Relaxed point defects in Tl3NbS4 (Pnma)

Each is one defect in a periodic cell, named by the atoms that it adds and removes. Nearby atoms may have rearranged, and its site needn't be the most stable one. Unless it was free, the lattice is the bulk crystal's, which may come from another functional.

One S vacancy (Nb8S31Tl24, charge +2), loosely relaxed in r2SCAN+rVV10:
63
Lattice="-9.1034 0 -9.4134 -9.1034 0 9.4134 -9.1034 10.7164 0" pbc="T T T"
Tl -9.916 0.67 -7.57
S -12.203 2.63 -7.377
Tl -14.429 4.843 -6.604
Tl -19.028 8.213 -5.569
S -13.379 7.954 -5.348
Nb -11.89 2.658 -5.085
S -16.72 6.261 -5.063
S -16.503 9.982 -5.034
S -10.637 4.54 -4.651
S -10.647 0.797 -4.593
Nb -15.458 8.049 -4.405
S -13.866 2.668 -3.973
Tl -8.21 2.659 -3.942
Tl -12.913 10.249 -2.785
Tl -12.816 5.859 -2.714
Tl -21.926 10.193 -2.719
S -10.721 8.092 -2.497
S -19.838 7.984 -2.444
Tl -17.502 5.817 -2.064
S -15.292 7.959 -2.111
Tl -8.37 5.832 -1.941
Tl -17.458 10.234 -1.938
S -18.457 2.652 -1.084
Tl -3.679 2.682 -1.089
S -9.199 2.689 -0.969
Tl -13.362 2.594 -0.653
S -5.991 0.829 -0.416
S -5.99 4.56 -0.411
Nb -10.894 8.108 -0.2
Nb -19.965 7.98 -0.144
Nb -7.199 2.693 0.129
S -15.611 4.495 0.148
S -15.663 0.866 0.329
S -12.18 6.306 0.361
S -21.31 9.748 0.389
Nb -16.942 2.72 0.544
S -11.967 10.044 0.464
S -20.942 6.015 0.626
S -8.851 7.972 0.768
S -17.917 8.298 0.753
Tl -23.668 7.743 0.916
Tl -14.553 8.281 0.885
Tl -9.808 0.487 1.87
Tl -19.041 4.499 1.901
Tl -9.764 4.946 1.882
S -11.914 2.734 2.003
S -7.463 2.685 2.423
Tl -5.365 0.475 2.78
Tl -13.906 0.134 2.945
Tl -13.978 5.228 2.867
Tl -19.024 7.883 3.806
S -13.387 8.086 4.075
Nb -11.857 2.713 4.3
S -16.536 6.106 4.394
S -16.717 9.822 4.397
S -10.688 0.835 4.898
S -10.663 4.566 4.913
Nb -15.464 8.021 5.033
S -13.923 2.745 5.276
Tl -8.246 2.668 5.357
Tl -12.922 5.815 6.627
S -15.299 8.092 7.328
Tl -17.456 10.251 7.42

One S vacancy (Nb8S31Tl24, charge -2, atomic moments summing to 1.2 μB), relaxed in r2SCAN+rVV10:
63
Lattice="-9.1034 0 -9.4134 -9.1034 0 9.4134 -9.1034 10.7164 0" pbc="T T T"
Tl -9.838 0.53 -7.493
S -12.092 2.666 -7.219
Tl -14.293 4.946 -6.674
Tl -19.132 8.178 -5.676
S -13.436 8.055 -5.423
S -16.654 9.947 -5.162
S -16.666 6.24 -5.015
Nb -11.797 2.658 -4.926
S -10.709 0.733 -4.385
S -10.657 4.56 -4.402
Nb -15.502 8.105 -4.447
S -13.824 2.696 -3.876
Tl -12.991 5.78 -2.859
Tl -12.876 10.187 -2.757
Tl -22.146 10.299 -2.832
S -10.738 7.961 -2.637
S -19.882 8.146 -2.595
Tl -8.451 5.438 -2.164
S -15.363 8.159 -2.15
Tl -17.572 10.59 -2.127
Tl -17.49 5.989 -1.864
Tl -3.662 2.58 -0.842
S -18.623 2.574 -0.658
Tl -13.13 2.652 -0.668
S -9.304 2.678 -0.594
S -6.062 4.511 -0.262
Nb -10.948 7.912 -0.346
Nb -20.048 8.197 -0.303
S -6.114 0.783 -0.222
S -15.432 4.56 -0.005
S -15.397 0.762 0.081
S -12.105 6.026 0.241
S -21.204 6.341 0.349
S -12.144 9.752 0.282
S -21.226 10.064 0.295
Nb -7.248 2.67 0.383
Nb -16.671 2.661 0.563
S -8.923 7.979 0.691
S -17.991 8.218 0.674
Tl -14.564 7.814 0.883
Tl -23.682 8.268 0.897
Tl -18.923 4.723 1.926
Tl -9.736 0.483 2.049
Tl -9.726 4.912 1.986
S -11.891 2.718 2.267
S -7.365 2.697 2.688
Tl -5.231 0.385 2.787
Tl -14.295 4.784 2.792
Tl -14.21 0.565 2.853
Tl -16.774 2.621 3.589
Tl -19.14 7.815 3.657
S -13.462 8.033 4.018
S -16.671 6.122 4.253
S -16.702 9.83 4.383
Nb -11.665 2.736 4.571
Nb -15.534 7.971 4.972
S -10.5 4.609 5.147
S -10.497 0.873 5.182
S -13.718 2.763 5.532
Tl -8.166 2.76 5.867
Tl -12.916 5.867 6.738
S -15.402 7.907 7.265
Tl -17.482 10.172 7.552

One S vacancy (Nb8S31Tl24, charge +1, atomic moments summing to 0.7 μB), loosely relaxed in r2SCAN+rVV10:
63
Lattice="-9.1034 0 -9.4134 -9.1034 0 9.4134 -9.1034 10.7164 0" pbc="T T T"
Tl -9.788 0.532 -7.483
S -12.038 2.65 -7.329
Tl -14.378 4.831 -6.631
Tl -19.047 8.185 -5.591
S -13.392 7.927 -5.377
S -16.718 6.228 -5.056
S -16.514 9.952 -5.058
Nb -11.834 2.659 -5.033
S -10.623 0.802 -4.469
S -10.611 4.52 -4.498
Nb -15.464 8.024 -4.421
S -13.866 2.672 -4.009
Tl -8.192 2.662 -3.953
Tl -12.929 10.229 -2.765
Tl -12.884 5.796 -2.719
Tl -22.02 10.26 -2.736
S -10.775 8.027 -2.556
S -19.873 8.076 -2.531
S -15.309 7.967 -2.124
Tl -17.531 5.838 -1.98
Tl -8.385 5.809 -1.949
Tl -17.459 10.252 -1.938
S -18.534 2.622 -0.971
Tl -3.638 2.678 -1.004
S -9.218 2.672 -0.925
Tl -13.267 2.637 -0.687
S -6.006 0.83 -0.374
S -6.014 4.553 -0.382
Nb -10.942 8.064 -0.259
Nb -20.032 8.042 -0.234
S -15.528 4.525 0.148
S -15.536 0.805 0.237
Nb -7.218 2.689 0.17
S -21.339 9.83 0.349
S -12.036 9.985 0.339
S -21.081 6.107 0.406
S -12.207 6.257 0.351
Nb -16.809 2.674 0.474
S -8.894 7.993 0.722
S -17.979 8.229 0.721
Tl -23.665 7.818 0.886
Tl -14.56 8.251 0.875
Tl -9.796 0.477 1.886
Tl -18.906 4.717 1.943
Tl -9.763 4.938 1.894
S -11.905 2.724 2.029
S -7.466 2.688 2.467
Tl -5.313 0.51 2.785
Tl -13.992 5.194 2.879
Tl -13.92 0.153 2.95
Tl -19.038 7.868 3.774
S -13.407 8.108 4.04
Nb -11.844 2.714 4.328
S -16.548 6.112 4.372
S -16.726 9.832 4.371
S -10.678 0.839 4.931
S -10.646 4.565 4.935
Nb -15.477 8.03 5.003
S -13.904 2.755 5.31
Tl -8.267 2.674 5.461
Tl -12.924 5.843 6.66
S -15.324 8.079 7.299
Tl -17.506 10.234 7.46

One S vacancy (Nb8S31Tl24, charge -1, atomic moments summing to 0.6 μB), loosely relaxed in r2SCAN+rVV10:
63
Lattice="-9.1034 0 -9.4134 -9.1034 0 9.4134 -9.1034 10.7164 0" pbc="T T T"
Tl -9.809 0.595 -7.505
S -12.142 2.636 -7.279
Tl -14.339 4.907 -6.65
Tl -19.125 8.272 -5.691
S -13.413 8.071 -5.405
Tl -7.879 2.657 -5.207
S -16.573 10.025 -5.141
Nb -11.836 2.656 -4.981
S -16.698 6.306 -5.049
S -10.615 4.52 -4.487
Nb -15.488 8.132 -4.45
S -10.661 0.781 -4.441
S -13.832 2.687 -3.882
Tl -12.934 5.81 -2.852
Tl -22.098 10.271 -2.828
Tl -12.886 10.213 -2.736
S -10.736 8.008 -2.632
S -19.888 8.135 -2.589
S -15.344 8.131 -2.155
Tl -8.463 5.416 -2.124
Tl -17.545 10.585 -2.077
Tl -17.494 5.994 -1.909
Tl -3.657 2.637 -0.912
S -18.609 2.549 -0.704
Tl -13.179 2.646 -0.64
S -9.292 2.66 -0.62
S -6.083 4.54 -0.265
Nb -10.95 7.948 -0.34
Nb -20.052 8.171 -0.294
S -6.086 0.806 -0.246
S -15.499 4.547 0.071
S -15.459 0.76 0.212
S -12.141 6.077 0.24
S -12.122 9.8 0.306
S -21.287 10.008 0.291
Nb -7.245 2.676 0.37
S -21.161 6.292 0.383
Nb -16.694 2.649 0.601
S -8.921 7.987 0.685
S -17.99 8.271 0.662
Tl -14.551 7.968 0.858
Tl -23.675 8.081 0.864
Tl -18.942 4.598 1.883
Tl -9.731 0.462 2.022
Tl -9.708 4.956 1.959
S -11.827 2.726 2.184
S -7.381 2.685 2.677
Tl -5.284 0.41 2.786
Tl -14.126 4.94 2.815
Tl -14.01 0.39 2.935
Tl -19.095 7.712 3.631
S -13.443 7.987 4.021
S -16.599 6.026 4.284
S -16.738 9.735 4.348
Nb -11.709 2.748 4.482
Nb -15.517 7.923 4.973
S -10.548 0.895 5.131
S -10.554 4.617 5.089
S -13.806 2.772 5.387
Tl -8.233 2.777 5.849
Tl -12.921 5.859 6.738
S -15.378 7.937 7.265
Tl -17.485 10.174 7.504

One S vacancy (Nb8S31Tl24, charge -3, atomic moments summing to 0.6 μB), loosely relaxed in r2SCAN+rVV10:
63
Lattice="-9.1034 0 -9.4134 -9.1034 0 9.4134 -9.1034 10.7164 0" pbc="T T T"
Tl -9.81 0.559 -7.486
S -12.097 2.671 -7.222
Tl -14.302 4.971 -6.681
Tl -19.132 8.232 -5.676
S -13.435 7.96 -5.378
S -16.63 9.923 -5.177
S -16.68 6.219 -4.981
Nb -11.837 2.656 -4.925
S -10.794 0.713 -4.357
S -10.742 4.574 -4.366
Nb -15.506 8.081 -4.416
S -13.876 2.695 -3.897
Tl -13.054 5.772 -2.84
Tl -12.876 10.171 -2.782
Tl -22.214 10.307 -2.817
S -10.733 7.947 -2.642
S -19.882 8.165 -2.592
Tl -8.467 5.37 -2.231
Tl -17.583 10.665 -2.21
S -15.393 8.167 -2.119
Tl -17.524 6.029 -1.865
Tl -3.68 2.569 -0.844
Tl -13.011 2.645 -0.733
S -9.313 2.678 -0.587
S -18.624 2.562 -0.547
S -6.071 4.505 -0.267
Nb -10.923 7.903 -0.346
Nb -20.032 8.215 -0.296
S -6.128 0.784 -0.227
S -15.371 4.551 -0.191
S -15.331 0.762 -0.089
S -12.023 5.987 0.239
S -12.146 9.726 0.281
S -21.162 10.104 0.308
Nb -7.255 2.669 0.391
S -21.21 6.374 0.359
Nb -16.548 2.659 0.479
S -8.899 8.009 0.693
S -17.974 8.208 0.679
Tl -14.517 7.634 0.963
Tl -23.655 8.434 1.003
Tl -18.867 4.698 1.942
Tl -9.697 4.939 2.037
Tl -9.718 0.466 2.093
S -11.844 2.727 2.282
S -7.372 2.7 2.694
Tl -14.391 4.6 2.668
Tl -5.243 0.345 2.775
Tl -14.296 0.782 2.754
Tl -16.831 2.614 3.592
Tl -19.156 7.763 3.647
S -13.455 8.135 4.061
S -16.646 6.125 4.229
S -16.717 9.83 4.399
Nb -11.647 2.743 4.588
Nb -15.535 7.978 4.986
S -10.491 0.88 5.225
S -10.5 4.615 5.195
S -13.719 2.761 5.504
Tl -8.174 2.764 5.99
Tl -12.924 5.887 6.739
S -15.419 7.894 7.279
Tl -17.503 10.142 7.541

One Nb vacancy (Nb7S32Tl24, charge -5), loosely relaxed in r2SCAN+rVV10:
63
Lattice="-9.1034 0 -9.4134 -9.1034 0 9.4134 -9.1034 10.7164 0" pbc="T T T"
Tl -9.728 0.456 -7.423
S -11.943 2.696 -7.291
Tl -14.394 4.752 -6.706
S -13.474 8.01 -5.439
S -16.76 9.744 -5.147
Nb -11.805 2.73 -4.993
S -16.64 6.053 -5.037
Nb -15.521 7.971 -4.468
S -10.55 0.921 -4.391
S -10.636 4.602 -4.408
S -13.779 2.701 -3.881
Tl -8.318 2.863 -3.502
Tl -21.971 10.267 -2.751
Tl -12.964 5.828 -2.658
S -19.977 7.893 -2.66
S -10.95 8.214 -2.603
Tl -13.292 10.445 -2.388
S -15.314 7.956 -2.182
Tl -17.532 5.681 -1.95
Tl -8.405 5.941 -1.825
Tl -17.625 10.439 -1.782
S -9.384 2.552 -0.854
Tl -12.197 2.725 -0.841
S -18.399 2.669 -0.557
Tl -4.776 2.66 -0.533
Nb -20.016 7.986 -0.369
S -15.167 0.819 -0.34
S -15.202 4.593 -0.283
Nb -10.935 8.1 -0.314
S -6.339 5.017 -0.115
S -6.364 0.293 -0.004
S -21.083 9.895 0.232
Nb -16.296 2.684 0.323
S -11.94 6.164 0.316
S -21.176 6.156 0.354
S -12.097 9.902 0.45
S -17.963 7.825 0.62
S -8.837 8.298 0.582
Tl -23.831 7.74 0.793
Tl -14.817 8.318 0.829
Tl -8.971 4.49 1.312
Tl -9.057 0.762 1.531
Tl -18.859 4.876 1.9
S -12.085 2.597 2.207
Tl -14.266 0.323 2.612
S -16.399 2.657 2.613
Tl -5.285 0.62 2.745
S -7.298 2.669 2.736
Tl -14.208 4.949 2.654
Tl -10.017 7.486 3.602
Tl -19.107 8.276 3.718
S -13.442 8.017 3.982
S -16.668 9.917 4.265
S -16.699 6.23 4.351
Nb -11.85 2.667 4.487
Nb -15.495 8.07 4.931
S -10.702 4.544 5.07
S -10.687 0.838 5.153
Tl -8.082 2.749 5.353
S -13.908 2.699 5.498
Tl -13.208 5.635 6.868
S -15.334 8.181 7.219
Tl -17.579 10.461 7.427

One Nb vacancy (Nb7S32Tl24, charge -4, atomic moments summing to 0.6 μB), loosely relaxed in r2SCAN+rVV10:
63
Lattice="-9.1034 0 -9.4134 -9.1034 0 9.4134 -9.1034 10.7164 0" pbc="T T T"
Tl -9.752 0.491 -7.435
S -11.963 2.696 -7.299
Tl -14.383 4.802 -6.647
S -13.48 7.968 -5.451
S -16.777 9.732 -5.159
S -16.676 6.056 -5.056
Nb -11.829 2.757 -4.999
Nb -15.531 7.959 -4.486
S -10.557 0.965 -4.379
S -10.659 4.637 -4.435
S -13.803 2.738 -3.88
Tl -8.316 2.899 -3.583
S -19.996 7.925 -2.673
Tl -21.995 10.313 -2.748
Tl -12.948 5.806 -2.64
S -10.93 8.212 -2.551
Tl -13.174 10.421 -2.359
S -15.324 7.97 -2.2
Tl -8.404 6.049 -1.968
Tl -17.533 5.695 -1.944
Tl -17.528 10.307 -1.875
S -9.384 2.472 -0.869
Tl -12.254 2.734 -0.798
S -18.371 2.687 -0.555
Tl -4.907 2.641 -0.477
Nb -20.06 7.976 -0.379
S -15.138 0.853 -0.329
S -15.168 4.619 -0.285
Nb -10.873 8.05 -0.257
S -6.446 5.094 -0.04
S -6.397 0.213 0.105
S -21.103 9.886 0.248
Nb -16.272 2.716 0.333
S -21.249 6.147 0.307
S -11.691 6.021 0.376
S -12.119 9.785 0.535
S -18.005 7.82 0.605
S -8.774 8.392 0.57
Tl -23.823 7.866 0.823
Tl -14.829 8.219 0.823
Tl -8.747 4.181 1.054
Tl -9.039 0.585 1.541
Tl -18.891 4.889 1.872
S -12.129 2.577 2.237
Tl -14.277 0.357 2.627
S -16.383 2.693 2.623
Tl -14.17 4.973 2.637
S -7.362 2.674 2.744
Tl -5.248 0.583 2.772
Tl -10.019 7.568 3.61
Tl -19.137 8.317 3.728
S -13.452 8.13 3.946
S -16.7 6.288 4.279
S -16.682 9.977 4.297
Nb -11.885 2.656 4.514
Nb -15.501 8.119 4.905
S -10.752 4.552 5.091
S -10.721 0.831 5.191
Tl -8.17 2.762 5.403
S -13.928 2.676 5.552
Tl -13.125 5.653 6.782
S -15.325 8.182 7.196
Tl -17.539 10.463 7.463

One Tl vacancy (Nb8S32Tl23, charge -1), relaxed in r2SCAN+rVV10:
63
Lattice="-9.1034 0 -9.4134 -9.1034 0 9.4134 -9.1034 10.7164 0" pbc="T T T"
Tl -9.797 0.47 -7.414
S -11.94 2.69 -7.268
Tl -14.307 4.892 -6.643
Tl -19.091 7.963 -5.624
S -13.449 8.027 -5.403
S -16.707 9.846 -5.131
Nb -11.779 2.683 -4.966
S -16.659 6.141 -4.981
S -10.707 0.762 -4.381
S -10.69 4.594 -4.382
Nb -15.512 8.035 -4.428
S -13.852 2.705 -4.006
Tl -22.108 10.253 -2.856
Tl -13.002 5.805 -2.841
Tl -12.943 10.223 -2.768
S -10.77 8.004 -2.596
S -19.871 8.076 -2.594
Tl -8.484 5.546 -2.172
Tl -17.595 10.526 -2.175
S -15.393 8.134 -2.137
Tl -17.504 5.893 -1.892
Tl -12.787 2.656 -0.883
Tl -3.692 2.661 -0.89
S -18.429 2.642 -0.694
S -9.305 2.681 -0.657
S -15.187 0.812 -0.285
S -6.081 0.815 -0.302
S -15.197 4.521 -0.311
S -6.075 4.538 -0.315
Nb -10.936 8.001 -0.301
Nb -20.028 8.092 -0.298
Nb -16.388 2.668 0.315
Nb -7.243 2.682 0.304
S -12.118 6.149 0.318
S -21.207 6.235 0.321
S -21.224 9.941 0.304
S -12.126 9.858 0.302
S -8.895 8.017 0.699
S -17.986 8.115 0.699
Tl -14.527 8.022 0.876
Tl -23.623 8.085 0.875
Tl -9.767 0.494 1.911
Tl -9.757 4.876 1.899
Tl -18.883 4.887 2.008
S -11.956 2.691 2.138
S -16.575 2.673 2.605
S -7.376 2.686 2.607
Tl -14.377 0.531 2.806
Tl -5.201 0.485 2.779
Tl -14.382 4.844 2.785
Tl -19.095 8.109 3.79
S -13.443 7.999 4.012
S -16.718 6.228 4.284
Nb -11.786 2.691 4.438
S -16.646 9.929 4.409
S -10.592 4.542 5.04
Nb -15.51 8.032 4.979
S -10.608 0.833 5.053
S -13.84 2.717 5.409
Tl -8.201 2.69 5.649
Tl -12.936 5.844 6.659
S -15.396 7.938 7.27
Tl -17.502 10.193 7.506

One interstitial S atom (Nb8S33Tl24, charge -2), loosely relaxed in r2SCAN+rVV10:
65
Lattice="-9.1034 0 -9.4134 -9.1034 0 9.4134 -9.1034 10.7164 0" pbc="T T T"
Tl -9.905 0.635 -7.538
S -12.123 2.773 -7.312
Tl -14.527 4.912 -6.344
Tl -19.15 8.273 -5.579
S -13.569 7.97 -5.314
Nb -11.899 2.736 -5.013
S -16.694 9.979 -4.867
S -16.88 6.261 -4.822
S -10.695 0.887 -4.46
S -10.692 4.579 -4.403
Nb -15.6 8.072 -4.278
S -13.889 2.645 -3.887
Tl -8.15 2.797 -3.757
Tl -13.065 10.174 -2.788
Tl -22.043 10.276 -2.797
Tl -12.925 5.885 -2.686
S -10.823 8.147 -2.553
S -19.877 8.04 -2.547
S -15.386 8.012 -1.993
S -6.16 3.956 -1.825
Tl -17.603 5.8 -1.822
Tl -8.4 5.952 -1.802
Tl -17.449 10.364 -1.708
Tl -3.662 2.479 -1.084
Tl -12.697 2.723 -0.874
S -9.304 2.613 -0.755
S -18.375 2.695 -0.691
S -15.125 0.884 -0.415
Nb -20.108 8.032 -0.263
Nb -10.942 8.163 -0.258
S -6.089 0.977 -0.15
S -15.126 4.596 -0.25
Nb -7.237 3.04 0.089
Nb -16.305 2.707 0.268
S -21.354 6.191 0.338
S -21.188 9.942 0.289
S -12.222 9.958 0.324
S -12.029 6.277 0.422
S -18.054 7.981 0.747
S -8.915 8.542 0.721
S -7.181 5.415 0.814
Tl -23.868 7.963 0.887
Tl -14.492 8.059 0.996
Tl -9.571 0.537 1.843
Tl -18.985 4.867 1.902
S -11.882 2.588 2.11
Tl -9.661 4.95 2.282
S -16.472 2.631 2.548
S -7.498 2.671 2.531
Tl -14.348 0.303 2.677
Tl -5.352 0.631 2.715
Tl -14.234 4.785 2.804
Tl -19.079 7.997 3.818
S -13.391 8.032 3.992
S -16.616 6.149 4.313
S -16.653 9.824 4.276
Nb -11.804 2.421 4.393
S -10.606 0.565 4.945
Nb -15.458 8.006 4.942
S -13.904 2.161 5.199
S -10.744 4.24 5.277
Tl -8.203 2.545 5.465
Tl -13.015 5.853 6.709
S -15.32 8.093 7.243
Tl -17.476 10.297 7.431

One interstitial S atom (Nb8S33Tl24, charge -1, atomic moments summing to 0.7 μB), loosely relaxed in r2SCAN+rVV10:
65
Lattice="-9.1034 0 -9.4134 -9.1034 0 9.4134 -9.1034 10.7164 0" pbc="T T T"
Tl -9.862 0.598 -7.512
S -12.095 2.735 -7.283
Tl -14.454 4.91 -6.39
Tl -19.128 8.265 -5.575
S -13.521 7.965 -5.348
Nb -11.873 2.711 -4.988
S -16.827 6.265 -4.926
S -16.657 9.985 -4.896
S -10.674 0.861 -4.414
S -10.673 4.562 -4.393
Nb -15.558 8.068 -4.332
S -13.889 2.653 -3.916
Tl -8.175 2.75 -3.757
Tl -13.088 10.243 -2.783
Tl -22.066 10.26 -2.787
Tl -12.925 5.886 -2.678
S -19.902 8.021 -2.565
S -10.826 8.163 -2.551
Tl -8.524 5.923 -1.953
S -15.355 7.983 -2.046
Tl -17.571 5.799 -1.878
Tl -17.497 10.272 -1.778
S -6.158 4.067 -1.584
Tl -3.574 2.547 -0.991
Tl -12.729 2.704 -0.872
S -9.347 2.454 -0.712
S -18.373 2.697 -0.683
S -15.136 0.867 -0.345
S -6.069 0.897 -0.267
S -15.134 4.583 -0.262
Nb -20.124 7.99 -0.276
Nb -10.943 8.167 -0.253
Nb -7.295 2.829 0.178
Nb -16.312 2.709 0.298
S -21.363 6.144 0.305
S -21.236 9.881 0.309
S -12.203 9.974 0.336
S -12.035 6.276 0.412
S -7.042 5.261 0.588
S -18.071 7.962 0.73
S -8.905 8.445 0.727
Tl -23.767 8.042 0.899
Tl -14.512 8.047 0.963
Tl -9.712 0.468 1.914
Tl -18.965 4.877 1.911
S -11.902 2.655 2.131
Tl -9.669 4.965 2.159
S -7.504 2.632 2.543
S -16.478 2.671 2.585
Tl -5.327 0.562 2.7
Tl -14.331 0.413 2.754
Tl -14.275 4.845 2.795
Tl -19.105 8.019 3.82
S -13.428 8.073 3.999
S -16.661 6.179 4.324
S -16.686 9.865 4.314
Nb -11.795 2.559 4.423
S -10.654 0.681 5.015
Nb -15.495 8.036 4.957
S -10.645 4.377 5.184
S -13.885 2.436 5.314
Tl -8.208 2.559 5.542
Tl -12.998 5.869 6.616
S -15.373 8.065 7.258
Tl -17.482 10.285 7.469

One interstitial S atom (Nb8S33Tl24, charge -3, atomic moments summing to 0.8 μB), relaxed in r2SCAN+rVV10:
65
Lattice="-9.1034 0 -9.4134 -9.1034 0 9.4134 -9.1034 10.7164 0" pbc="T T T"
Tl -9.922 0.649 -7.553
S -12.102 2.814 -7.313
Tl -14.555 4.888 -6.349
Tl -19.145 8.275 -5.578
S -13.568 7.99 -5.316
Nb -11.932 2.732 -5.01
S -16.685 9.986 -4.872
S -16.884 6.28 -4.81
S -10.716 0.879 -4.494
S -10.693 4.547 -4.392
Nb -15.594 8.083 -4.273
S -13.905 2.671 -3.86
Tl -8.134 2.757 -3.714
Tl -13.067 10.189 -2.764
Tl -22.033 10.269 -2.803
Tl -12.913 5.879 -2.68
S -19.885 8.02 -2.552
S -10.826 8.144 -2.541
S -15.37 8.017 -1.992
S -6.132 3.917 -1.83
Tl -17.605 5.792 -1.842
Tl -8.331 5.899 -1.776
Tl -17.436 10.399 -1.659
Tl -3.785 2.421 -1.07
Tl -12.682 2.73 -0.882
S -9.389 2.627 -0.77
S -18.383 2.72 -0.678
S -15.131 0.901 -0.431
Nb -20.091 8.042 -0.27
S -15.135 4.601 -0.249
Nb -10.922 8.167 -0.247
S -6.146 0.951 -0.12
Nb -7.332 3.091 0.113
Nb -16.315 2.715 0.274
S -12.222 9.949 0.335
S -21.162 9.958 0.272
S -21.344 6.216 0.352
S -12.033 6.29 0.42
S -18.043 7.968 0.745
S -8.902 8.558 0.734
S -7.146 5.462 0.837
Tl -23.872 7.975 0.883
Tl -14.52 8.101 1.003
Tl -9.489 0.553 1.816
Tl -18.982 4.871 1.919
S -11.873 2.58 2.091
Tl -9.64 4.93 2.264
Tl -14.329 0.287 2.647
S -16.476 2.63 2.553
S -7.494 2.657 2.595
Tl -5.318 0.636 2.672
Tl -14.219 4.785 2.803
Tl -19.071 8.03 3.814
S -13.377 7.968 3.982
S -16.623 6.15 4.318
S -16.631 9.82 4.254
Nb -11.797 2.396 4.376
S -10.597 0.543 4.931
Nb -15.446 8.001 4.926
S -13.903 2.145 5.146
S -10.759 4.233 5.262
Tl -8.182 2.559 5.439
Tl -13.052 5.796 6.74
S -15.319 8.113 7.226
Tl -17.479 10.308 7.421

One interstitial Nb atom (Nb9S32Tl24, charge +5), loosely relaxed in r2SCAN+rVV10:
65
Lattice="-9.1034 0 -9.4134 -9.1034 0 9.4134 -9.1034 10.7164 0" pbc="T T T"
S -11.943 2.506 -7.666
Tl -9.444 0.388 -7.362
Tl -14.045 5.133 -6.419
Tl -19.147 7.841 -5.463
S -13.457 7.998 -5.396
Nb -11.984 2.482 -5.149
S -16.596 6.048 -5.029
S -16.737 9.805 -5.029
S -10.818 4.343 -4.626
S -10.746 0.738 -4.443
Nb -15.524 7.966 -4.414
S -13.891 2.472 -3.959
Tl -8.297 2.709 -3.951
Tl -13.204 10.423 -3.059
Tl -13.009 5.811 -2.764
Tl -22.066 10.152 -2.467
S -19.831 8.041 -2.446
S -10.995 8.235 -2.427
S -15.399 7.996 -2.111
Tl -17.513 5.776 -2.04
Tl -8.772 5.909 -2.027
Tl -17.503 10.162 -2.015
S -5.276 2.044 -0.981
S -18.206 2.267 -0.862
Tl -12.614 2.685 -0.931
S -9.13 2.64 -0.656
S -15.126 4.44 -0.492
S -14.997 0.731 -0.241
Nb -20.074 8.022 -0.151
Nb -11.277 8.169 -0.186
Nb -16.227 2.577 0.22
Nb -7.078 3.082 0.151
S -12.133 6.144 0.264
S -6.759 5.269 0.382
S -13.004 9.845 0.368
S -21.174 9.939 0.418
S -21.319 6.202 0.462
S -9.232 8.229 0.752
Tl -15.067 7.345 0.895
S -18.053 8.063 0.89
Tl -23.812 8.283 0.962
Nb -4.616 1.206 1.112
Tl -9.735 0.525 1.814
Tl -9.809 4.997 1.878
Tl -18.658 5.075 1.888
S -11.929 2.725 2.077
S -6.674 1.979 2.179
S -16.499 2.658 2.518
Tl -14.256 0.52 2.827
Tl -14.308 4.713 2.848
Tl -13.978 10.413 3.607
Tl -19.332 8.336 3.873
S -13.463 7.78 4.009
Nb -11.78 2.706 4.367
S -16.908 6.195 4.364
S -16.511 9.933 4.47
S -10.692 0.795 5.02
S -10.553 4.525 4.991
Nb -15.57 7.902 4.997
S -13.853 2.885 5.307
Tl -8.13 2.575 5.467
Tl -13.026 5.97 6.563
S -15.417 7.825 7.272
Tl -17.444 10.168 7.588
Tl -11.615 3.601 8.053

One interstitial Nb atom (Nb9S32Tl24, charge +4, atomic moments summing to 0.8 μB), loosely relaxed in r2SCAN+rVV10:
65
Lattice="-9.1034 0 -9.4134 -9.1034 0 9.4134 -9.1034 10.7164 0" pbc="T T T"
S -11.992 2.585 -7.612
Tl -9.558 0.402 -7.357
Tl -14.035 5.142 -6.415
Tl -19.15 7.832 -5.493
S -13.454 8.017 -5.403
Nb -11.999 2.551 -5.113
S -16.591 6.074 -5.066
S -16.752 9.824 -5.068
S -10.818 4.41 -4.621
S -10.744 0.817 -4.374
Nb -15.527 7.993 -4.447
S -13.895 2.614 -3.913
Tl -8.314 2.761 -3.927
Tl -13.216 10.45 -3.041
Tl -12.999 5.851 -2.794
S -19.84 8.039 -2.468
S -11.022 8.273 -2.437
Tl -22.089 10.153 -2.445
Tl -17.509 5.765 -2.089
S -15.425 8.025 -2.146
Tl -17.546 10.192 -2.069
Tl -8.764 5.919 -1.913
S -5.236 2.02 -1.009
S -18.222 2.208 -0.884
Tl -12.627 2.722 -0.939
S -9.089 2.59 -0.67
S -15.165 4.432 -0.49
S -14.987 0.733 -0.264
Nb -20.072 8.014 -0.168
Nb -11.329 8.192 -0.193
Nb -16.252 2.554 0.208
Nb -7.035 3.03 0.166
S -12.167 6.153 0.24
S -6.731 5.227 0.417
S -21.186 9.919 0.416
S -21.297 6.198 0.471
S -13.007 9.815 0.455
S -9.274 8.254 0.754
Tl -15.063 7.375 0.874
S -18.054 8.049 0.872
Tl -23.802 8.236 0.958
Nb -4.651 1.261 1.123
Tl -9.736 0.544 1.79
Tl -9.782 5.018 1.813
Tl -18.633 5.104 1.907
S -11.905 2.756 2.05
S -6.68 1.926 2.222
S -16.538 2.596 2.502
Tl -14.255 0.514 2.82
Tl -14.342 4.7 2.79
Tl -13.788 10.397 3.691
Tl -19.278 8.376 3.91
S -13.5 7.667 4.021
Nb -11.748 2.715 4.342
S -16.954 6.155 4.395
S -16.482 9.884 4.5
S -10.678 0.79 4.984
S -10.501 4.512 4.988
Nb -15.589 7.848 5.024
S -13.831 2.9 5.245
Tl -8.108 2.497 5.456
Tl -13 5.916 6.522
S -15.38 7.761 7.301
Tl -17.424 10.097 7.603
Tl -11.62 3.573 8.089
